Relaxed structures: amorphous SiO2/HfO2 with an oxide layer of 75% Nd and 25% Nb

Each slab has the added oxide between SiO2 below and HfO2 above. Learned potentials melted, quenched and relaxed it. DFT then relaxed only its middle, for up to 12 steps.

A slab (Hf24Nb2Nd6O110Si24), relaxed in r2SCAN:
166
Lattice="10.5 0 0 0 10.5 0 0 0 30" pbc="T T F"
O 2.996 5.014 5.304
O 5.246 6.572 5.645
O 5.366 3.873 5.705
Si 4.455 5.193 6.007
O 7.318 8.254 6.24
O 0.257 4.085 6.269
O 7.016 1.911 6.444
Si 1.819 4.564 6.372
O 10.146 8.079 6.594
Si 5.887 7.631 6.73
O 3.101 0.407 6.825
O 2.465 3.141 6.893
Si 5.922 2.995 6.965
O 1.563 6.036 7.035
O 4.772 8.794 6.982
Si 8.675 8.676 7.077
O 8.685 10.321 7.126
O 2.119 8.527 7.411
Si 8.118 1.306 7.478
Si 0.922 7.451 7.474
Si 3.167 1.871 7.573
O 9.255 2.443 7.589
Si 3.418 9.474 7.558
O 4.739 2.2 7.721
Si 10.026 3.853 7.722
O 4.248 5.209 7.665
O 6.521 4.073 8.056
O 9.201 5.213 8.122
O 6.17 6.789 8.103
O 8.483 7.932 8.503
Si 5.619 5.339 8.575
O 7.323 1.287 8.892
O 0.644 3.569 8.876
O 2.486 1.594 9.029
Si 9.276 6.598 9.021
O 0.328 7.123 8.968
O 3.622 9.763 9.161
Si 1.745 2.862 9.841
O 5.288 5.339 10.122
O 3 3.868 10.209
O 9.4 0.417 10.274
Si 8.13 1.387 10.329
O 8.399 6.248 10.302
O 1.402 9.528 10.513
Si 2.958 9.235 10.584
O 8.737 2.855 10.771
Nd 6.83 7.694 10.844
O 3.283 7.622 10.935
Si 4.319 4.337 11.016
O 0.887 2.631 11.215
O 6.917 1.053 11.379
O 5.233 3.101 11.442
Nb 10.111 9.435 11.409
O 10.388 7.515 11.558
O 8.292 9.031 11.709
Si 9.961 3.229 11.798
O 3.774 10.017 11.764
O 10.005 4.813 12.113
Si 6.036 2.014 12.318
O 4.014 5.299 12.256
Si 3.107 6.676 12.287
O 1.683 6.012 12.501
Si 0.094 6.287 12.553
O 5.988 7.219 12.785
O 0.104 10.012 13.011
O 4.96 1.286 13.265
O 9.639 2.584 13.275
Si 4.061 10.412 13.315
O 6.996 2.735 13.41
O 3.513 7.524 13.592
Si 5.098 7.755 13.994
O 5.197 9.415 14.017
O 10.118 6.66 14.05
Si 8.359 2.081 14.184
O 2.839 0.142 14.28
O 8.272 0.494 14.385
O 7.506 5.566 14.902
Nd 9.745 8.982 14.866
Nd 5.432 4.171 15.354
Nd 9.681 4.659 15.407
O 5.38 7.011 15.382
O 8.255 2.85 15.577
O 3.179 4.068 15.801
O 7.675 8.575 15.815
Nd 6.494 0.219 15.953
Nb 7.249 6.76 16.285
O 0.7 2.865 16.405
Nd 2.646 0.062 16.501
O 5.402 2.262 16.602
O 0.531 9.539 16.606
Si 1.878 3.98 16.715
O 1.028 5.395 16.822
O 4.738 9.583 16.813
O 8.965 6.194 16.948
O 6.191 5.31 17.193
O 2.097 3.502 18.269
O 6.611 7.691 18.339
O 6.601 0.511 18.354
O 1.438 0.706 18.454
O 9.395 0.761 18.503
Hf 0.041 6.188 18.502
O 1.335 7.773 18.47
O 3.987 0.685 18.59
Hf 5.294 2.264 18.612
O 9.672 4.16 18.593
O 9.341 7.917 18.608
Hf 0.253 2.385 18.732
O 4.507 4.166 18.741
O 4.063 7.61 18.662
Hf 0.172 9.495 18.719
Hf 5.268 9.363 18.79
Hf 5.341 6.027 18.89
O 6.979 2.682 19.669
O 1.616 5.73 19.875
Hf 8.018 0.678 19.966
Hf 7.983 7.747 20.038
Hf 2.887 4.108 20.072
Hf 8.295 4.194 20.096
O 6.935 5.792 20.068
Hf 2.623 7.614 20.058
Hf 2.678 0.693 20.15
O 6.83 9.421 20.244
O 1.557 9.444 20.281
O 1.525 2.447 20.363
O 9.424 6.015 20.444
O 4.147 2.352 20.519
O 9.374 2.405 20.514
O 4.085 9.445 20.51
O 9.343 9.544 20.498
O 4.072 5.915 20.579
O 2.959 0.696 22.188
O 8.21 0.696 22.177
O 2.961 4.175 22.186
O 8.211 4.174 22.178
O 2.973 7.685 22.183
O 8.224 7.685 22.173
O 0.24 0.687 22.383
O 5.488 0.687 22.382
O 0.241 4.18 22.384
O 5.489 4.18 22.382
O 0.251 7.683 22.374
O 5.499 7.684 22.37
Hf 4.372 2.434 22.674
Hf 9.624 2.433 22.667
Hf 4.385 5.933 22.664
Hf 9.637 5.931 22.66
Hf 4.384 9.434 22.666
Hf 9.637 9.434 22.658
Hf 1.714 0.684 23.774
Hf 6.967 0.685 23.766
Hf 1.716 4.18 23.773
Hf 6.967 4.18 23.766
Hf 1.722 7.682 23.767
Hf 6.974 7.683 23.758
O 8.261 2.434 24.146
O 3.018 5.932 24.137
O 8.269 5.932 24.129
O 3.018 9.436 24.138
O 8.269 9.436 24.127
O 0.567 2.433 24.196
O 3.01 2.436 24.155
O 5.819 2.434 24.195
O 0.577 5.936 24.191
O 5.829 5.938 24.187
O 0.577 9.43 24.19
O 5.83 9.431 24.188

A slab (Hf24Nb2Nd6O110Si24), relaxed in r2SCAN:
166
Lattice="10.5 0 0 0 10.5 0 0 0 30" pbc="T T F"
O 10.183 8.895 5.408
O 0.717 1.18 5.631
O 9.416 6.224 5.679
O 10.373 3.712 5.757
O 7.665 4.291 6.029
O 4.187 0.811 6.126
Si 0.645 10.102 6.103
O 5.076 3.48 6.171
Si 9.2 7.764 6.174
O 7.568 8.087 6.228
O 2.51 2.918 6.308
Si 9.216 4.729 6.333
O 2.205 9.547 6.259
Si 0.905 2.618 6.434
O 4.89 8.663 6.581
Si 3.995 2.358 6.7
O 5.842 6.102 6.739
Si 6.223 4.49 6.777
Si 3.746 9.859 6.8
Si 6.169 7.696 7.037
O 10.27 10.38 7.437
O 9.73 7.758 7.709
O 9.373 4.705 7.963
O 0.59 2.769 8.054
O 4.166 2.169 8.32
O 6.368 3.982 8.305
O 3.679 10.112 8.42
Si 9.988 9.17 8.45
O 6.127 0.39 8.602
O 6.428 7.874 8.66
Si 10.389 3.931 8.976
Si 4.596 0.791 9.083
O 3.893 4.928 9.121
O 0.977 9.071 9.071
O 8.571 9.499 9.127
Si 5.386 4.383 9.523
O 1.192 4.83 9.487
Si 7.445 0.099 9.639
O 2.525 7.088 9.906
O 8.081 1.539 9.976
Si 2.598 5.463 9.971
Si 6.603 7.127 10.063
O 6.263 5.578 10.153
O 9.615 3.522 10.316
Si 1.52 8.275 10.37
O 4.104 0.763 10.623
O 5.303 3.214 10.639
O 8.081 7.291 10.671
O 5.331 7.794 10.843
O 0.264 7.532 11.082
O 6.979 10.013 11.106
Si 8.72 2.465 11.172
O 2.248 9.384 11.308
O 2.991 5.113 11.534
Si 3.267 0.046 11.829
Si 9.304 7.403 11.771
O 7.517 3.251 12.014
O 9.578 1.654 12.236
Si 5.891 3.291 12.165
Si 5.09 8.173 12.353
O 9.056 8.902 12.422
Si 7.592 9.535 12.547
O 5.465 4.854 12.648
O 4.462 9.635 12.578
Si 3.935 5.452 12.795
O 9.154 6.248 12.842
O 2.777 1.005 13.005
O 4.155 7.066 13.071
O 6.562 8.276 13.063
O 5.239 2.279 13.205
O 7.488 0.115 13.715
O 3.243 5.002 14.157
Nd 7.442 5.936 14.267
Nd 9.732 1.222 14.393
Nd 5.297 0.312 14.515
Nd 2.876 2.723 14.682
O 0.496 3.254 14.719
O 0.349 9.499 14.766
O 3.158 9.191 15.158
O 6.197 4.306 15.254
O 8.224 7.737 15.419
O 0.903 6.671 15.496
Si 1.765 9.901 15.541
O 5.709 7.28 15.576
O 1.717 0.989 15.731
O 7.949 2.076 15.67
Nd 3.319 6.843 15.767
Hf 0.395 4.755 15.946
O 4.858 2.04 16.021
Hf 10.071 8.117 16.146
O 8.953 5.249 16.159
Nb 6.52 2.956 16.396
O 2.356 4.461 16.604
O 5.942 9.969 16.627
Nb 6.786 8.273 16.7
O 8.704 9.561 16.944
O 1.292 9.207 17.008
O 7.088 4.179 17.84
O 0.178 4.457 18.033
O 10.105 7.104 18
O 3.115 6.625 18.085
O 7.331 6.979 18.055
O 6.744 1.459 18.205
O 10.341 1.458 18.244
Hf 8.749 5.406 18.227
O 5.171 8.26 18.209
Hf 8.555 0.345 18.499
O 3.311 0.611 18.505
Hf 2.296 4.859 18.585
Hf 1.304 10.446 18.656
Hf 5.303 10.368 18.707
O 4.005 3.728 18.994
O 7.207 9.575 19.28
O 10.021 9.581 19.357
O 1.887 8.834 19.709
Nd 6.616 3.131 19.84
O 8.801 4.071 19.817
Hf 3.573 7.687 19.786
Hf 3.248 2.155 19.92
Hf 10.279 2.739 19.881
Hf 0.056 7.72 19.869
Hf 6.646 7.743 19.888
O 1.649 3.524 20
O 5.086 1.327 20.329
O 8.662 1.402 20.319
O 1.648 6.334 20.25
O 8.623 6.757 20.25
O 1.48 1.089 20.369
O 5.146 6.393 20.355
O 4.926 9.126 20.355
O 3.354 2.382 22.001
O 6.854 2.38 22.001
O 10.36 2.385 22.003
O 3.353 7.632 21.999
O 6.857 7.629 21.997
O 10.365 7.634 22
O 3.351 5.105 22.198
O 6.853 5.102 22.194
O 10.354 5.105 22.194
O 3.355 10.355 22.2
O 6.854 10.352 22.195
O 10.356 10.355 22.199
Hf 1.605 0.97 22.487
Hf 5.104 0.968 22.486
Hf 8.604 0.967 22.486
Hf 1.603 6.222 22.483
Hf 5.102 6.217 22.479
Hf 8.603 6.217 22.482
Hf 3.35 3.632 23.586
Hf 6.851 3.631 23.586
Hf 10.354 3.634 23.586
Hf 3.355 8.881 23.586
Hf 6.854 8.879 23.584
Hf 10.357 8.883 23.588
O 1.604 2.34 23.959
O 5.102 2.335 23.959
O 8.6 2.336 23.957
O 1.6 4.782 24.013
O 5.103 4.777 24.007
O 8.602 4.778 24.009
O 1.604 7.588 23.96
O 5.106 7.583 23.953
O 8.605 7.585 23.953
O 1.606 10.031 24.016
O 5.106 10.025 24.011
O 8.603 10.027 24.012

A slab (Hf24Nb2Nd6O110Si24), relaxed in r2SCAN:
166
Lattice="10.5 0 0 0 10.5 0 0 0 30" pbc="T T F"
O 1.71 0.561 5.449
O 2.025 3.406 5.577
O 2.77 6.049 5.839
O 9.518 6.581 5.829
O 8.828 3.955 5.888
O 10.242 9.147 5.923
O 4.935 7.755 5.952
O 2.35 8.626 5.957
Si 1.447 2 6.17
O 10.325 1.927 6.293
Si 1.227 9.735 6.292
O 7.623 1.511 6.398
Si 3.375 7.465 6.407
O 7.717 8.217 6.504
Si 2.111 4.739 6.553
Si 9.323 7.994 6.611
Si 8.882 2.516 6.665
Si 9.522 5.212 6.672
Si 6.15 8.318 6.923
O 5.924 9.937 7.016
O 0.576 4.932 7.051
Si 6.875 0.625 7.564
O 2.175 1.933 7.627
O 3.033 4.495 7.848
O 1.116 10.161 7.882
O 8.635 5.38 8.039
O 3.365 7.484 8.033
O 9.944 7.774 8.117
O 8.842 2.826 8.263
O 5.944 7.46 8.303
O 8.086 10.448 8.409
O 5.98 1.523 8.556
Si 1.67 0.915 8.78
Si 8.258 4.146 9.014
Si 4.543 7.228 9.122
O 6.67 3.954 9.238
Si 3.4 4.427 9.402
O 2.964 0.395 9.621
Si 5.822 2.659 9.658
O 4.314 5.722 9.661
O 0.822 1.8 9.803
O 4.298 3.131 9.794
Si 10.153 8.036 9.755
Si 8.498 0.058 9.994
O 1.234 7.777 10.124
O 9.781 9.594 10.107
O 3.99 8.213 10.299
O 2.119 4.119 10.381
O 8.981 4.132 10.441
O 8.816 1.501 10.64
O 7.089 10.099 10.702
O 9.177 7.202 10.78
Si 1.449 2.751 10.976
Si 2.52 8.113 11.074
Si 3.114 0.353 11.235
O 6.145 2.054 11.152
Si 9.16 2.869 11.476
O 4.619 0.166 11.744
Si 6.203 0.474 11.72
O 2.221 9.602 11.734
O 2.6 1.841 11.76
O 0.222 2.992 11.952
O 5.043 5.461 12.229
O 2.785 7.091 12.265
Si 8.966 7.324 12.437
O 8.219 3.072 12.72
Nd 4.605 3.346 12.848
O 7.799 8.426 12.876
O 8.263 5.951 13.062
Si 3.941 6.263 13.081
O 10.331 7.679 13.147
O 6.747 0.316 13.22
O 9.416 0.048 13.297
O 3.057 4.916 13.552
Si 8.041 9.869 13.68
Nb 8.111 4.422 14.176
O 6.303 3.66 14.26
O 4.561 7.143 14.298
Nd 0.577 9.444 14.368
O 2.804 10.019 14.612
O 9.798 3.947 14.748
O 3.415 2.713 14.883
O 8.005 9.412 15.257
O 0.644 1.245 15.4
O 1.883 6.373 15.365
Nb 2.659 4.722 15.491
Nd 6.583 7.435 15.489
Hf 2.646 1.054 15.797
O 7.712 5.252 15.893
O 8.032 1.998 16.06
Hf 9.908 2.555 16.215
Nd 3.246 8.062 16.214
Nd 5.659 2.899 16.328
O 4.253 4.986 16.257
O 4.511 0.854 16.523
O 5.405 8.921 16.634
O 1.446 3.77 16.703
O 1.382 9.452 16.72
Nd 7.868 10.496 17.456
O 6.739 6.823 17.816
O 9.587 3.813 17.87
O 2.474 1.032 18.038
O 9.9 1.233 17.966
O 2.382 6.284 17.987
O 6.402 4.041 18.106
O 9.814 6.359 18.096
O 6.221 1.422 18.213
Hf 7.974 5.206 18.189
Hf 0.846 5.013 18.275
Hf 4.74 10.393 18.299
Hf 0.78 10.239 18.46
O 3.685 8.691 18.629
O 9.426 9.189 18.57
O 6.365 9.416 19.143
O 4.35 3.34 19.589
O 1.101 3.515 19.577
Hf 6.14 7.538 19.564
Hf 2.763 2.251 19.708
Hf 9.635 2.451 19.679
Hf 6.331 2.738 19.702
Hf 2.704 7.316 19.654
Hf 9.854 7.602 19.671
O 1.137 8.689 19.707
O 8.11 3.859 19.904
O 7.955 6.595 20.038
O 4.281 0.781 20.119
O 8.036 1.259 20.108
O 0.906 6.183 20.141
O 0.874 1.008 20.168
O 4.504 6.491 20.154
O 2.703 2.236 21.793
O 6.203 2.244 21.799
O 9.697 2.24 21.788
O 2.712 7.485 21.789
O 6.218 7.492 21.793
O 9.702 7.486 21.784
O 2.708 4.957 21.989
O 6.207 4.964 21.996
O 9.707 4.958 21.985
O 2.71 10.209 21.981
O 6.208 10.213 21.988
O 9.705 10.213 21.978
Hf 0.956 0.825 22.267
Hf 4.458 0.828 22.279
Hf 7.956 0.832 22.273
Hf 0.957 6.071 22.271
Hf 4.458 6.076 22.278
Hf 7.96 6.079 22.275
Hf 2.704 3.487 23.381
Hf 6.205 3.493 23.385
Hf 9.703 3.488 23.377
Hf 2.709 8.739 23.371
Hf 6.213 8.741 23.377
Hf 9.708 8.74 23.367
O 0.949 2.191 23.742
O 0.958 7.443 23.737
O 4.463 7.444 23.748
O 7.968 7.448 23.75
O 4.451 2.194 23.755
O 7.956 2.198 23.751
O 0.955 4.634 23.805
O 4.452 4.637 23.809
O 7.957 4.642 23.806
O 0.959 9.885 23.792
O 4.458 9.885 23.801
O 7.961 9.891 23.799

A slab (Hf24Nb2Nd6O110Si24), relaxed in r2SCAN:
166
Lattice="10.5 0 0 0 10.5 0 0 0 30" pbc="T T F"
O 8.546 9.016 5.364
O 9.991 1.163 5.561
O 8.214 6.169 5.593
O 1.482 3.083 5.989
O 9.409 3.753 6.006
Si 7.879 7.685 6.127
Si 9.007 10.452 6.115
O 6.736 4.058 6.189
O 7.59 0.715 6.332
Si 10.462 2.546 6.35
O 2.165 5.665 6.272
O 6.249 7.796 6.282
Si 8.198 4.75 6.436
O 4.088 3.887 6.61
O 3.49 7.952 6.576
Si 2.477 4.132 6.757
O 5.176 10.099 6.798
Si 4.969 8.501 7.02
Si 5.566 3.624 7.238
Si 2.273 7.023 7.171
O 0.841 7.789 7.22
Si 6.334 0.602 7.35
O 9.816 9.944 7.44
O 5.664 2.043 7.551
O 8.616 7.689 7.565
O 10.492 2.224 7.932
Si 10.016 8.405 7.941
O 8.33 4.993 8.053
O 2.137 4.033 8.342
O 5.89 4.426 8.637
O 4.992 8.235 8.609
O 6.987 0.029 8.715
O 2.608 6.528 8.696
Si 7.31 4.896 9.317
Si 1.952 5.238 9.44
Si 10.153 1.85 9.465
O 10.218 8.441 9.539
O 8.556 1.7 9.657
O 0.327 5.412 9.675
O 6.866 6.418 9.696
Si 5.662 7.486 9.895
O 0.275 0.457 9.977
Si 7.542 0.547 10.132
O 8.31 4.363 10.444
O 0.045 3.002 10.561
O 4.462 6.804 10.648
Si 9.925 4.512 10.675
Si 10.188 9.599 10.664
O 2.638 5.031 10.878
O 6.351 8.59 10.88
O 8.464 9.868 10.98
O 6.517 1.1 11.193
Si 3.706 5.928 11.772
O 8.63 7.355 11.868
Si 7.519 8.539 12.002
O 0.263 9.306 12.063
O 10.009 5.065 12.191
O 4.851 4.915 12.373
Si 6.395 1.751 12.71
O 7.092 3.24 12.676
O 3.138 6.86 12.901
O 4.804 1.607 12.958
Si 9.255 6.307 12.977
O 3.043 9.964 13.326
O 6.977 8.651 13.473
Nb 6.15 4.813 13.73
O 7.343 1.013 13.789
Nd 9.304 2.477 13.838
O 8.017 5.625 13.782
Si 3.748 0.807 13.922
O 10.303 7.006 13.98
Nd 1.02 9.186 14.155
O 2.571 1.87 14.281
O 0.637 3.761 14.549
Nd 4.367 8.256 14.517
O 5.594 6.26 14.847
O 10.268 0.653 14.933
O 5.676 3.561 14.886
O 4.589 0.146 15.139
Si 1.95 3.03 15.238
O 2.292 7.579 15.235
O 2.911 4.362 15.305
Hf 1.273 5.839 15.287
O 8.455 2.874 15.838
Nd 6.609 0.629 16.048
Nd 7.786 7.432 15.965
O 9.684 5.688 16.165
O 8.521 9.704 16.199
Si 9.906 0.015 16.415
O 1.558 2.392 16.652
O 5.969 8.794 16.734
O 0.564 9.379 16.711
Nd 4.813 4.551 16.837
O 7.115 5.292 16.779
Nb 8.687 4.317 16.982
O 1.648 5.687 17.101
O 5.558 2.342 17.212
O 9.851 0.996 17.712
O 10.192 4.095 18.375
O 7.865 7.579 18.404
Hf 0.91 2.183 18.558
O 7.789 3.627 18.645
O 1.963 0.393 18.714
O 7.076 0.421 18.698
O 2.395 7.524 18.72
Hf 6.27 8.746 18.748
Hf 0.983 8.986 18.695
O 2.231 3.797 18.81
O 10.386 7.267 18.758
Hf 1.175 5.683 18.997
Hf 6.199 2.397 19.066
O 5.067 4.157 19.141
O 5.218 7.083 19.167
O 4.609 9.469 19.806
O 9.972 9.453 19.933
Hf 8.635 0.43 20.121
O 9.956 2.056 20.092
O 4.623 1.871 20.198
Hf 8.852 7.285 20.151
Hf 3.67 7.578 20.212
Hf 3.258 0.376 20.273
Hf 3.525 3.702 20.273
Hf 8.975 3.948 20.275
O 10.24 5.525 20.517
O 2.644 5.663 20.596
O 7.496 9.039 20.632
O 2.152 2.127 20.718
O 7.48 2.164 20.75
O 7.701 5.637 20.687
O 2.187 9.121 20.715
O 3.449 0.37 22.345
O 3.447 3.874 22.347
O 3.449 7.372 22.345
O 8.701 0.372 22.354
O 8.698 3.875 22.354
O 8.7 7.371 22.352
O 0.921 0.377 22.544
O 6.173 0.379 22.544
O 0.919 3.877 22.542
O 6.172 3.878 22.545
O 0.922 7.376 22.544
O 6.174 7.378 22.546
Hf 2.035 2.128 22.829
Hf 7.287 2.128 22.836
Hf 2.036 5.627 22.83
Hf 7.288 5.628 22.838
Hf 2.037 9.127 22.83
Hf 7.289 9.128 22.837
Hf 4.7 0.376 23.93
Hf 9.953 0.376 23.937
Hf 4.7 3.876 23.931
Hf 9.953 3.876 23.936
Hf 4.7 7.377 23.931
Hf 9.953 7.376 23.936
O 3.405 2.125 24.3
O 8.657 2.128 24.309
O 3.407 5.628 24.301
O 8.658 5.628 24.312
O 3.407 9.124 24.303
O 8.659 9.124 24.311
O 0.598 2.128 24.358
O 5.846 2.127 24.358
O 0.6 5.626 24.356
O 5.847 5.626 24.359
O 0.599 9.128 24.356
O 5.847 9.129 24.358

A slab (Hf24Nb2Nd6O110Si24), relaxed in r2SCAN:
166
Lattice="10.5 0 0 0 10.5 0 0 0 30" pbc="T T F"
O 1.194 2.421 5.395
O 9.444 0.815 5.755
O 3.773 2.955 5.821
O 1.853 4.984 5.778
O 1.628 7.661 5.873
O 5.391 8.342 6.029
Si 2.246 3.444 6.113
O 3.962 6.274 6.099
O 7.312 9.922 6.054
O 5.031 0.62 6.169
Si 0.433 1.247 6.217
O 1.341 10.381 6.174
O 9.752 8.802 6.344
Si 2.404 6.354 6.468
O 6.418 5.698 6.6
Si 0.856 8.887 6.612
Si 5.823 9.786 6.643
Si 8.786 10.09 6.607
Si 4.861 2.137 6.728
O 6.269 3.005 6.739
Si 5.295 6.881 6.743
Si 6.443 4.4 7.592
O 0.125 1.775 7.721
O 2.088 3.343 7.712
O 2.34 6.485 8.097
O 1.108 8.76 8.209
O 8.699 10.322 8.222
O 4.353 1.982 8.279
O 5.27 7.155 8.345
O 5.719 9.681 8.271
O 5.158 4.375 8.588
O 7.704 4.504 8.623
Si 0.986 2.712 8.701
Si 1.553 7.498 9.111
Si 5.941 8.342 9.2
O 0.121 3.906 9.348
Si 4.561 3.121 9.424
O 7.511 8.354 9.622
Si 8.292 9.823 9.68
O 1.503 1.645 9.844
O 0.465 6.6 9.849
O 2.568 8.167 10.122
O 3.288 3.695 10.212
Si 7.798 4.529 10.294
O 7.312 0.404 10.365
Si 0.197 5.108 10.421
O 5.52 2.413 10.518
O 5.103 8.597 10.575
O 9.596 9.572 10.571
O 8.025 2.955 10.688
O 9.159 5.288 10.875
Si 6.927 1.821 11.027
O 3.289 0.033 11.134
Si 3.59 8.929 11.078
O 6.736 5.327 11.178
Si 2.018 1.085 11.287
O 1.226 4.696 11.575
Si 2.707 3.983 11.716
O 0.955 0.132 12.086
Si 10.065 9.777 12.116
O 2.323 2.421 12.175
O 3.592 5.284 12.196
O 3.324 8.143 12.485
O 6.854 1.63 12.638
Nd 7.93 6.805 12.621
O 10.18 8.346 12.832
O 8.994 0.191 12.882
Si 3.744 6.623 13.099
O 5.337 6.904 13.431
O 4.266 3.116 13.627
Si 7.767 0.752 13.76
O 8.435 5.079 13.854
Nd 6.509 3.593 14.175
O 2.789 6.565 14.362
O 6.845 10.149 14.412
Nd 1.458 8.275 14.52
O 8.257 1.958 14.737
O 7.367 7.143 14.905
Nb 3.447 2.411 15.14
Si 5.789 6.865 15.059
O 1.966 3.581 15.294
O 3.114 0.559 15.449
O 5.46 5.34 15.43
O 10.324 7.114 15.613
O 5.354 2.272 15.786
Hf 8.801 5.614 15.799
O 5.013 7.931 16.022
O 7.588 4.031 16.346
Nd 5.675 10.439 16.35
O 10.493 1.427 16.5
O 10.129 4.175 16.524
Nb 9.006 2.38 16.666
O 1.922 8.195 16.792
O 7.701 0.901 17.124
O 3.288 2.796 17.185
Hf 1.66 4.164 17.221
O 3.132 5.584 17.341
O 8.441 6.943 17.336
Nd 5.272 4.14 17.432
Hf 3.632 7.516 17.578
Hf 10.448 7.763 17.568
Nd 2.207 0.665 17.877
O 4.062 9.595 17.99
O 0.572 6.094 18.41
O 0.527 9.625 18.394
O 5.68 6.238 18.505
O 1.133 2.73 18.638
O 8.868 2.571 18.679
O 5.916 2.341 18.772
O 6.553 9.563 18.759
Hf 7.413 0.99 19.136
Hf 7.403 7.281 19.091
O 9.228 8.153 19.405
O 3.732 7.651 19.644
O 3.755 4.211 19.693
O 3.668 0.795 19.897
O 8.323 5.786 19.937
Hf 4.837 9.551 19.966
Hf 10.359 2.417 20.131
O 8.996 0.594 20.276
Hf 4.683 2.513 20.333
Hf 4.743 5.861 20.33
Hf 10.218 6.087 20.295
Hf 10.38 9.589 20.304
O 0.979 0.806 20.715
O 6.125 7.713 20.724
O 6.093 0.737 20.767
O 0.478 4.275 20.752
O 5.968 4.286 20.841
O 0.801 7.779 20.829
O 4.857 2.52 22.413
O 10.107 2.521 22.411
O 4.856 6.023 22.412
O 10.106 6.023 22.41
O 4.856 9.521 22.41
O 10.106 9.523 22.41
O 2.135 2.514 22.607
O 7.384 2.515 22.608
O 2.134 6.013 22.607
O 7.385 6.013 22.609
O 2.134 9.514 22.607
O 7.384 9.514 22.606
Hf 1.021 0.764 22.896
Hf 6.271 0.764 22.895
Hf 1.022 4.264 22.895
Hf 6.272 4.266 22.896
Hf 1.022 7.764 22.893
Hf 6.272 7.764 22.895
Hf 3.607 2.513 23.997
Hf 8.858 2.515 23.997
Hf 3.607 6.013 23.996
Hf 8.858 6.014 23.995
Hf 3.607 9.513 23.995
Hf 8.857 9.514 23.996
O 2.462 0.763 24.421
O 4.903 0.766 24.367
O 7.712 0.764 24.42
O 10.153 0.769 24.369
O 2.461 4.263 24.422
O 4.902 4.268 24.368
O 7.712 4.264 24.424
O 10.153 4.269 24.365
O 2.462 7.763 24.419
O 4.902 7.769 24.368
O 7.713 7.764 24.421
O 10.153 7.769 24.366
